Relaxed structures from a DFT study of Fe on Al's site at the 1/2⟨110⟩ edge dislocation in Al (Fm-3m)

They can include metastable forms and reference structures, such as a clean host or a free molecule. Learned potentials proposed many of the starting structures, and made any amorphous part.

The defect in the dipole's cell (Al743Fe, net moment 0.9 μB), relaxed in PBEsol with the first 504 atoms held:
744
Lattice="44.2214 0 0 0.0733 27.8419 2.4589 0 0 9.8355" pbc="T T T"
Al 5.705 1.381 0.748
Al 17.616 1.38 0.744
Al 8.663 1.494 0.717
Al 11.652 1.538 0.703
Al 14.649 1.497 0.713
Al 41.128 0.952 0.814
Al 44.054 1.094 0.795
Al 2.763 1.239 0.775
Al 20.571 1.227 0.774
Al 29.549 7.71 0.784
Al 32.38 7.662 0.786
Al 35.214 7.672 0.785
Al 38.047 7.735 0.78
Al 26.724 7.805 0.781
Al 40.875 7.838 0.775
Al 23.913 7.932 0.781
Al 43.688 7.966 0.775
Al 2.254 8.104 0.787
Al 21.132 8.079 0.795
Al 18.395 8.247 0.841
Al 4.997 8.258 0.827
Al 7.69 8.405 0.917
Al 15.707 8.394 0.939
Al 10.361 8.413 1.019
Al 13.035 8.398 1.031
Al 7.086 3.719 1.524
Al 16.238 3.718 1.517
Al 10.112 3.793 1.476
Al 13.195 3.79 1.47
Al 39.597 3.172 1.621
Al 42.499 3.298 1.605
Al 1.188 3.435 1.587
Al 22.164 3.411 1.589
Al 4.118 3.578 1.564
Al 19.221 3.568 1.561
Al 30.992 10.008 1.591
Al 33.796 9.988 1.591
Al 36.602 10.023 1.591
Al 28.193 10.083 1.593
Al 39.405 10.11 1.591
Al 25.406 10.202 1.598
Al 42.198 10.234 1.595
Al 0.751 10.38 1.605
Al 22.637 10.352 1.61
Al 3.505 10.539 1.625
Al 19.889 10.521 1.634
Al 41.995 17.297 1.618
Al 0.529 17.454 1.637
Al 3.306 17.599 1.646
Al 20.097 17.596 1.641
Al 6.101 17.719 1.649
Al 17.312 17.719 1.646
Al 8.904 17.8 1.65
Al 11.71 17.828 1.65
Al 14.514 17.8 1.649
Al 6.241 10.697 1.658
Al 17.155 10.689 1.668
Al 8.977 10.79 1.696
Al 11.7 10.8 1.716
Al 14.421 10.78 1.704
Al 11.655 6.036 2.095
Al 8.524 6.027 2.199
Al 14.783 6.018 2.173
Al 5.454 5.922 2.335
Al 17.883 5.912 2.322
Al 32.364 5.342 2.441
Al 29.497 5.393 2.436
Al 35.23 5.352 2.439
Al 38.097 5.42 2.431
Al 26.625 5.492 2.425
Al 40.967 5.527 2.42
Al 23.745 5.62 2.411
Al 43.842 5.652 2.407
Al 2.512 5.784 2.388
Al 20.845 5.761 2.386
Al 37.968 12.394 2.403
Al 40.745 12.508 2.413
Al 24.095 12.63 2.425
Al 43.51 12.657 2.426
Al 2.047 12.819 2.445
Al 21.346 12.799 2.448
Al 1.468 26.739 2.443
Al 4.394 26.88 2.424
Al 19.069 26.879 2.423
Al 7.321 27.003 2.404
Al 16.133 27.007 2.401
Al 4.802 12.976 2.467
Al 18.598 12.964 2.473
Al 7.563 13.094 2.491
Al 10.326 13.146 2.512
Al 13.083 13.143 2.515
Al 15.841 13.085 2.497
Al 43.249 19.729 2.456
Al 1.818 19.867 2.466
Al 4.633 19.992 2.464
Al 18.784 19.995 2.46
Al 7.463 20.091 2.46
Al 10.297 20.148 2.455
Al 13.13 20.15 2.454
Al 15.961 20.096 2.456
Al 42.76 26.595 2.463
Al 22.045 1.147 3.245
Al 1.297 1.166 3.244
Al 4.233 1.311 3.221
Al 19.095 1.305 3.219
Al 7.181 1.444 3.191
Al 16.135 1.446 3.186
Al 10.153 1.526 3.166
Al 13.155 1.528 3.164
Al 30.964 7.679 3.245
Al 33.797 7.66 3.245
Al 36.631 7.697 3.241
Al 28.135 7.753 3.241
Al 39.463 7.782 3.236
Al 25.316 7.866 3.239
Al 42.284 7.9 3.233
Al 0.865 8.034 3.237
Al 22.517 8.003 3.244
Al 42.077 14.936 3.246
Al 42.591 1.023 3.263
Al 3.632 8.179 3.261
Al 19.757 8.16 3.271
Al 6.349 8.34 3.325
Al 17.047 8.333 3.343
Al 0.611 15.098 3.266
Al 20.027 15.244 3.281
Al 3.373 15.255 3.282
Al 6.145 15.385 3.292
Al 17.263 15.379 3.293
Al 8.927 15.467 3.3
Al 11.709 15.494 3.305
Al 14.488 15.464 3.302
Al 0.233 22.114 3.297
Al 3.112 22.243 3.283
Al 5.983 22.359 3.272
Al 8.851 22.444 3.263
Al 14.583 22.448 3.261
Al 17.453 22.364 3.269
Al 11.717 22.477 3.258
Al 9.027 8.428 3.433
Al 11.697 8.394 3.499
Al 14.37 8.41 3.452
Al 11.652 3.796 3.923
Al 2.65 3.506 4.036
Al 20.697 3.488 4.035
Al 17.735 3.647 4
Al 5.596 3.651 4.005
Al 8.59 3.769 3.958
Al 14.726 3.768 3.95
Al 32.394 9.991 4.05
Al 35.199 9.999 4.049
Al 38.005 10.061 4.05
Al 38.147 3.118 4.088
Al 41.047 3.233 4.072
Al 23.627 3.337 4.059
Al 43.952 3.366 4.055
Al 29.592 10.04 4.051
Al 26.798 10.138 4.054
Al 40.803 10.168 4.051
Al 24.019 10.274 4.062
Al 43.587 10.305 4.057
Al 21.261 10.434 4.079
Al 2.13 10.458 4.072
Al 4.874 10.62 4.099
Al 18.521 10.609 4.109
Al 15.787 10.747 4.146
Al 7.609 10.757 4.136
Al 43.371 17.377 4.088
Al 1.915 17.529 4.102
Al 4.702 17.663 4.107
Al 18.706 17.662 4.103
Al 7.502 17.765 4.108
Al 10.307 17.821 4.109
Al 13.113 17.821 4.108
Al 15.914 17.766 4.107
Al 42.873 24.327 4.119
Al 1.567 24.467 4.101
Al 4.472 24.598 4.084
Al 18.979 24.6 4.082
Al 7.372 24.71 4.068
Al 16.072 24.715 4.065
Al 10.271 24.779 4.057
Al 13.17 24.782 4.056
Al 10.341 10.801 4.169
Al 13.059 10.794 4.173
Al 10.096 6.039 4.586
Al 13.213 6.032 4.57
Al 6.968 5.985 4.738
Al 16.353 5.978 4.715
Al 19.376 5.836 4.822
Al 3.973 5.853 4.828
Al 11.724 27.094 4.846
Al 33.797 5.339 4.899
Al 28.062 5.438 4.89
Al 36.663 5.38 4.894
Al 39.532 5.47 4.885
Al 25.187 5.554 4.878
Al 42.403 5.588 4.873
Al 1.063 5.718 4.858
Al 22.299 5.689 4.859
Al 39.358 12.445 4.867
Al 42.129 12.58 4.878
Al 0.669 12.738 4.894
Al 22.72 12.714 4.894
Al 3.424 12.899 4.914
Al 19.973 12.884 4.919
Al 6.181 13.042 4.938
Al 17.221 13.032 4.944
Al 0.419 19.799 4.922
Al 3.223 19.931 4.925
Al 6.047 20.046 4.921
Al 17.374 20.05 4.917
Al 8.88 20.126 4.916
Al 14.546 20.129 4.914
Al 11.713 20.156 4.913
Al 44.226 26.667 4.911
Al 2.931 26.811 4.892
Al 20.538 26.804 4.893
Al 5.857 26.946 4.872
Al 17.601 26.947 4.871
Al 8.787 27.05 4.854
Al 14.664 27.054 4.852
Al 8.945 13.128 4.961
Al 14.462 13.121 4.967
Al 11.705 13.151 4.976
Al 8.663 1.494 5.635
Al 11.652 1.538 5.621
Al 14.649 1.497 5.631
Al 41.128 0.952 5.732
Al 44.054 1.094 5.713
Al 2.763 1.239 5.692
Al 20.571 1.227 5.692
Al 5.705 1.381 5.666
Al 17.616 1.38 5.662
Al 29.549 7.71 5.702
Al 32.38 7.662 5.704
Al 35.214 7.672 5.702
Al 38.047 7.735 5.698
Al 26.724 7.805 5.698
Al 40.875 7.838 5.693
Al 23.913 7.932 5.698
Al 43.688 7.966 5.693
Al 2.254 8.104 5.704
Al 21.132 8.079 5.712
Al 4.997 8.258 5.745
Al 40.7 14.858 5.694
Al 43.454 15.017 5.716
Al 1.99 15.178 5.734
Al 21.405 15.164 5.73
Al 4.758 15.325 5.746
Al 18.647 15.317 5.747
Al 1.674 22.179 5.749
Al 4.548 22.304 5.736
Al 18.89 22.308 5.734
Al 7.418 22.407 5.726
Al 16.018 22.412 5.723
Al 10.284 22.468 5.719
Al 13.15 22.47 5.718
Al 18.395 8.247 5.759
Al 7.69 8.405 5.835
Al 7.536 15.433 5.756
Al 15.876 15.428 5.757
Al 10.318 15.488 5.762
Al 13.099 15.486 5.763
Al 43.008 22.048 5.767
Al 10.361 8.413 5.937
Al 13.035 8.397 5.948
Al 15.707 8.394 5.856
Al 7.086 3.719 6.442
Al 16.238 3.718 6.435
Al 10.112 3.792 6.393
Al 13.195 3.789 6.388
Al 39.597 3.172 6.539
Al 42.499 3.298 6.522
Al 1.188 3.435 6.505
Al 22.164 3.411 6.507
Al 4.118 3.578 6.481
Al 19.221 3.568 6.479
Al 30.992 10.008 6.509
Al 33.796 9.988 6.508
Al 36.602 10.023 6.508
Al 28.193 10.083 6.511
Al 39.405 10.11 6.509
Al 25.406 10.202 6.516
Al 42.198 10.234 6.512
Al 0.751 10.38 6.522
Al 22.637 10.352 6.528
Al 3.505 10.539 6.543
Al 41.995 17.297 6.536
Al 5.922 24.658 6.534
Al 17.525 24.662 6.532
Al 8.822 24.752 6.52
Al 11.72 24.79 6.514
Al 14.621 24.756 6.518
Al 19.889 10.521 6.552
Al 6.241 10.697 6.576
Al 17.155 10.689 6.586
Al 8.977 10.79 6.614
Al 11.7 10.8 6.634
Al 14.421 10.78 6.622
Al 0.529 17.454 6.555
Al 3.306 17.599 6.564
Al 20.097 17.596 6.559
Al 6.101 17.719 6.567
Al 17.312 17.719 6.564
Al 8.904 17.8 6.567
Al 11.71 17.828 6.567
Al 14.514 17.8 6.566
Al 0.112 24.398 6.568
Al 3.02 24.534 6.551
Al 11.655 6.036 7.013
Al 8.525 6.027 7.116
Al 14.782 6.018 7.09
Al 17.883 5.912 7.24
Al 38.097 5.42 7.349
Al 26.625 5.492 7.343
Al 40.967 5.527 7.338
Al 23.745 5.62 7.328
Al 43.842 5.652 7.325
Al 2.512 5.784 7.306
Al 20.845 5.761 7.304
Al 5.454 5.922 7.253
Al 37.968 12.394 7.321
Al 40.745 12.508 7.331
Al 24.095 12.63 7.343
Al 43.51 12.657 7.344
Al 4.394 26.88 7.342
Al 19.069 26.879 7.341
Al 7.321 27.003 7.321
Al 16.133 27.007 7.319
Al 10.255 27.081 7.307
Al 13.195 27.084 7.307
Al 32.364 5.342 7.358
Al 29.497 5.393 7.354
Al 35.23 5.352 7.356
Al 2.047 12.819 7.362
Al 21.346 12.799 7.365
Al 4.802 12.976 7.385
Al 18.598 12.964 7.391
Al 7.563 13.094 7.408
Al 10.326 13.146 7.43
Al 13.083 13.143 7.433
Al 15.841 13.085 7.415
Al 43.249 19.729 7.374
Al 1.818 19.867 7.383
Al 4.633 19.992 7.382
Al 18.784 19.995 7.377
Al 7.463 20.091 7.377
Al 10.297 20.148 7.373
Al 13.13 20.15 7.372
Al 15.961 20.096 7.374
Al 42.76 26.595 7.38
Al 1.468 26.739 7.361
Al 4.233 1.311 8.139
Al 19.095 1.305 8.136
Al 7.181 1.444 8.108
Al 16.135 1.446 8.104
Al 10.153 1.526 8.083
Al 13.154 1.528 8.081
Al 42.591 1.023 8.18
Al 22.045 1.147 8.163
Al 1.297 1.166 8.161
Al 30.964 7.68 8.162
Al 33.797 7.66 8.162
Al 36.631 7.697 8.159
Al 28.135 7.753 8.158
Al 39.463 7.782 8.153
Al 25.316 7.866 8.156
Al 42.284 7.9 8.15
Al 0.865 8.034 8.155
Al 22.518 8.003 8.161
Al 3.632 8.179 8.178
Al 19.757 8.159 8.188
Al 6.349 8.34 8.242
Al 42.077 14.936 8.164
Al 0.611 15.098 8.184
Al 20.027 15.244 8.198
Al 3.373 15.255 8.199
Al 6.145 15.385 8.21
Al 17.263 15.379 8.211
Al 8.927 15.467 8.218
Al 11.709 15.494 8.223
Al 14.488 15.464 8.22
Al 0.233 22.114 8.215
Al 3.112 22.243 8.201
Al 5.983 22.359 8.19
Al 8.851 22.444 8.18
Al 14.583 22.448 8.178
Al 17.453 22.364 8.187
Al 11.717 22.477 8.176
Al 17.047 8.334 8.26
Al 9.026 8.428 8.35
Al 11.697 8.394 8.416
Al 14.37 8.41 8.369
Al 11.652 3.796 8.841
Al 17.735 3.647 8.917
Al 5.597 3.651 8.922
Al 8.59 3.769 8.875
Al 14.726 3.768 8.867
Al 38.147 3.118 9.005
Al 41.047 3.233 8.989
Al 23.627 3.337 8.976
Al 43.952 3.366 8.972
Al 2.649 3.506 8.953
Al 20.697 3.488 8.953
Al 29.592 10.04 8.968
Al 32.394 9.991 8.967
Al 35.199 9.999 8.967
Al 26.798 10.138 8.971
Al 38.005 10.061 8.967
Al 40.803 10.168 8.969
Al 24.019 10.274 8.979
Al 43.587 10.305 8.975
Al 21.261 10.434 8.996
Al 2.13 10.458 8.99
Al 4.874 10.62 9.017
Al 18.522 10.609 9.026
Al 43.371 17.377 9.005
Al 1.915 17.529 9.019
Al 4.702 17.663 9.024
Al 18.706 17.662 9.021
Al 7.502 17.765 9.025
Al 10.307 17.821 9.026
Al 13.113 17.821 9.025
Al 15.914 17.766 9.024
Al 42.874 24.327 9.037
Al 1.567 24.467 9.018
Al 4.472 24.598 9.001
Al 18.979 24.6 8.999
Al 7.372 24.71 8.985
Al 16.072 24.715 8.983
Al 10.271 24.779 8.975
Al 13.17 24.782 8.974
Al 15.787 10.747 9.063
Al 7.609 10.757 9.053
Al 10.341 10.801 9.086
Al 13.059 10.794 9.09
Al 10.095 6.039 9.503
Al 13.213 6.032 9.488
Al 16.352 5.978 9.631
Al 19.376 5.836 9.739
Al 3.973 5.853 9.745
Al 6.968 5.985 9.654
Al 33.797 5.339 9.816
Al 28.062 5.438 9.807
Al 36.663 5.38 9.811
Al 39.532 5.47 9.802
Al 25.187 5.554 9.795
Al 42.403 5.588 9.79
Al 1.063 5.718 9.775
Al 22.299 5.689 9.777
Al 39.358 12.445 9.784
Al 42.129 12.58 9.795
Al 0.669 12.738 9.811
Al 22.72 12.714 9.812
Al 3.424 12.899 9.832
Al 19.973 12.884 9.837
Al 0.419 19.799 9.839
Al 3.223 19.932 9.842
Al 6.047 20.046 9.838
Al 17.374 20.05 9.834
Al 8.88 20.126 9.833
Al 14.546 20.129 9.831
Al 11.713 20.156 9.83
Al 44.226 26.667 9.828
Al 2.931 26.811 9.81
Al 20.538 26.804 9.81
Al 5.857 26.946 9.79
Al 17.601 26.948 9.788
Al 8.787 27.05 9.771
Al 11.724 27.094 9.764
Al 14.664 27.054 9.77
Al 6.181 13.042 9.855
Al 17.221 13.032 9.861
Al 8.945 13.128 9.878
Al 14.462 13.122 9.884
Al 11.705 13.151 9.893
Al 40.7 14.858 10.611
Al 43.454 15.017 10.633
Al 21.405 15.164 10.648
Al 7.418 22.407 10.643
Al 16.018 22.412 10.64
Al 10.284 22.468 10.636
Al 13.15 22.47 10.635
Al 1.99 15.178 10.651
Al 4.758 15.325 10.664
Al 18.647 15.317 10.664
Al 7.536 15.433 10.673
Al 15.876 15.428 10.674
Al 10.318 15.488 10.68
Al 13.099 15.486 10.681
Al 43.008 22.048 10.684
Al 1.674 22.179 10.666
Al 4.548 22.304 10.654
Al 18.89 22.308 10.651
Al 17.525 24.662 11.449
Al 8.822 24.751 11.437
Al 11.72 24.79 11.431
Al 14.621 24.756 11.435
Al 0.112 24.398 11.485
Al 3.02 24.534 11.468
Al 5.922 24.658 11.452
Al 10.255 27.081 12.225
Al 13.195 27.084 12.224
Al 38.201 0.821 0.837
Al 26.474 0.891 0.829
Al 23.525 1.062 0.802
Al 32.33 0.723 0.864
Al 35.273 0.738 0.857
Al 29.397 0.78 0.861
Al 33.775 17.043 1.519
Al 36.505 17.045 1.536
Al 31.063 17.146 1.531
Al 30.898 3.049 1.646
Al 33.8 3.028 1.645
Al 27.995 3.13 1.635
Al 36.699 3.073 1.638
Al 25.089 3.257 1.613
Al 28.353 17.14 1.557
Al 39.252 17.133 1.581
Al 25.607 17.258 1.588
Al 22.859 17.439 1.622
Al 32.422 19.525 2.122
Al 29.786 19.645 2.145
Al 35.104 19.44 2.175
Al 37.791 19.423 2.317
Al 32.405 12.333 2.389
Al 35.184 12.339 2.393
Al 29.63 12.38 2.395
Al 26.859 12.485 2.407
Al 27.083 19.518 2.351
Al 40.496 19.575 2.416
Al 24.358 19.711 2.431
Al 22.017 26.724 2.446
Al 21.587 19.866 2.457
Al 33.888 26.275 2.55
Al 36.865 26.321 2.527
Al 27.954 26.366 2.511
Al 39.822 26.451 2.489
Al 24.969 26.553 2.484
Al 30.884 26.282 2.556
Al 31.038 14.713 3.171
Al 33.791 14.68 3.173
Al 36.55 14.706 3.194
Al 28.284 14.778 3.198
Al 39.317 14.79 3.221
Al 25.529 14.909 3.228
Al 33.811 0.735 3.32
Al 27.927 0.84 3.311
Al 30.864 0.754 3.331
Al 36.738 0.774 3.305
Al 39.666 0.883 3.283
Al 25 0.976 3.275
Al 22.779 15.077 3.257
Al 41.547 21.978 3.32
Al 23.237 22.105 3.306
Al 20.335 22.247 3.284
Al 38.563 21.84 3.401
Al 26.206 21.945 3.387
Al 32.195 21.828 3.51
Al 35.402 21.79 3.539
Al 29.359 21.883 3.477
Al 32.426 17.046 3.979
Al 35.136 17.045 3.975
Al 29.707 17.094 3.988
Al 37.875 17.08 4.017
Al 26.98 17.186 4.028
Al 32.351 3.031 4.107
Al 35.252 3.046 4.103
Al 29.446 3.083 4.103
Al 26.541 3.192 4.085
Al 40.619 17.215 4.061
Al 24.238 17.354 4.064
Al 21.482 17.522 4.092
Al 39.932 24.18 4.149
Al 24.85 24.294 4.143
Al 21.906 24.458 4.104
Al 33.837 24.01 4.238
Al 36.932 24.044 4.181
Al 27.881 24.12 4.166
Al 30.847 24.101 4.336
Al 31.092 19.435 4.649
Al 33.755 19.474 4.593
Al 36.439 19.409 4.699
Al 28.439 19.502 4.725
Al 39.133 19.494 4.831
Al 30.93 5.356 4.898
Al 33.791 12.332 4.851
Al 28.245 12.43 4.861
Al 31.017 12.36 4.851
Al 36.575 12.361 4.857
Al 25.475 12.551 4.874
Al 25.732 19.623 4.853
Al 41.863 19.655 4.9
Al 22.98 19.792 4.905
Al 20.191 19.935 4.918
Al 41.293 26.521 4.934
Al 23.487 26.641 4.926
Al 32.403 26.311 5.031
Al 35.381 26.285 4.99
Al 29.399 26.353 5.026
Al 38.348 26.379 4.965
Al 26.456 26.461 4.96
Al 29.663 14.746 5.642
Al 32.412 14.697 5.631
Al 35.168 14.688 5.639
Al 23.526 1.059 5.718
Al 37.935 14.738 5.663
Al 26.906 14.835 5.671
Al 24.152 14.989 5.699
Al 32.338 0.735 5.791
Al 29.398 0.782 5.786
Al 35.28 0.75 5.776
Al 38.204 0.826 5.754
Al 26.468 0.898 5.755
Al 40.076 21.907 5.805
Al 24.698 22.026 5.787
Al 21.783 22.179 5.753
Al 37.019 21.792 5.929
Al 27.761 21.874 5.913
Al 33.885 21.793 6.034
Al 30.835 21.814 6.051
Al 33.781 17.045 6.437
Al 31.065 17.077 6.449
Al 25.089 3.257 6.532
Al 36.507 17.042 6.454
Al 28.342 17.128 6.47
Al 39.25 17.134 6.498
Al 25.603 17.257 6.505
Al 22.86 17.438 6.539
Al 30.899 3.048 6.568
Al 33.801 3.031 6.567
Al 27.995 3.132 6.554
Al 36.7 3.075 6.556
Al 38.444 24.107 6.625
Al 26.353 24.194 6.614
Al 41.408 24.253 6.59
Al 23.375 24.379 6.582
Al 20.443 24.532 6.55
Al 35.441 24.025 6.668
Al 29.361 24.041 6.779
Al 32.39 24.038 6.767
Al 35.125 19.415 7.098
Al 32.431 19.479 7.093
Al 37.801 19.419 7.23
Al 29.737 19.493 7.171
Al 32.404 12.338 7.309
Al 35.181 12.339 7.31
Al 29.631 12.386 7.313
Al 26.86 12.484 7.324
Al 27.055 19.52 7.256
Al 40.498 19.574 7.332
Al 24.345 19.705 7.345
Al 21.585 19.868 7.374
Al 36.876 26.336 7.439
Al 39.823 26.448 7.408
Al 24.979 26.548 7.399
Al 22.017 26.723 7.367
Al 30.905 26.313 7.486
Al 33.911 26.305 7.465
Al 27.935 26.385 7.457
Al 31.038 14.71 8.094
Al 33.785 14.689 8.091
Al 36.553 14.697 8.108
Al 28.287 14.783 8.115
Al 39.319 14.788 8.138
Al 25.525 14.899 8.143
Al 30.861 0.729 8.246
Al 33.808 0.73 8.247
Al 27.939 0.828 8.225
Al 36.745 0.781 8.229
Al 39.667 0.884 8.201
Al 24.996 0.978 8.195
Al 22.777 15.074 8.174
Al 41.549 21.978 8.24
Al 23.238 22.106 8.227
Al 20.333 22.247 8.201
Al 38.575 21.837 8.308
Al 26.19 21.926 8.277
Al 35.399 21.771 8.492
Al 32.407 21.814 8.592
Al 29.477 21.815 8.707
Al 35.144 17.021 8.898
Al 29.714 17.101 8.919
Al 32.413 17.068 8.904
Al 37.882 17.07 8.935
Al 26.967 17.164 8.945
Al 32.345 3.028 9.026
Al 35.25 3.045 9.022
Al 29.449 3.083 9.021
Al 26.545 3.188 9.002
Al 40.622 17.212 8.977
Al 24.23 17.346 8.983
Al 21.479 17.521 9.009
Al 21.904 24.458 9.023
Al 36.947 24.046 9.109
Al 27.822 24.092 9.125
Al 39.933 24.178 9.063
Al 24.861 24.286 9.055
Al 30.962 24.021 9.226
Al 33.968 24.071 9.155
Al 33.806 19.401 9.526
Al 36.471 19.394 9.623
Al 31.087 19.604 9.584
Al 28.378 19.429 9.65
Al 30.931 5.361 9.817
Al 33.79 12.336 9.767
Al 28.247 12.433 9.777
Al 31.017 12.353 9.77
Al 36.574 12.361 9.775
Al 25.477 12.552 9.792
Al 39.145 19.49 9.752
Al 25.702 19.612 9.776
Al 41.868 19.655 9.817
Al 22.971 19.791 9.825
Al 20.186 19.935 9.836
Al 23.497 26.637 9.839
Al 29.424 26.293 9.925
Al 32.414 26.291 9.94
Al 35.408 26.314 9.924
Al 38.347 26.381 9.883
Al 26.457 26.46 9.886
Al 41.293 26.52 9.851
Al 32.408 14.706 10.551
Al 35.166 14.688 10.558
Al 37.933 14.738 10.586
Al 26.909 14.841 10.591
Al 29.666 14.752 10.564
Al 24.153 14.988 10.62
Al 40.073 21.908 10.725
Al 24.702 22.026 10.708
Al 21.778 22.179 10.671
Al 27.693 21.837 10.823
Al 37.035 21.794 10.845
Fe 31.138 21.875 10.9
Al 33.791 21.789 10.956
Al 29.474 23.914 11.523
Al 38.448 24.111 11.547
Al 41.404 24.253 11.508
Al 23.377 24.377 11.495
Al 20.44 24.532 11.47
Al 32.332 24.004 11.631
Al 35.395 24.002 11.595
Al 26.351 24.196 11.553
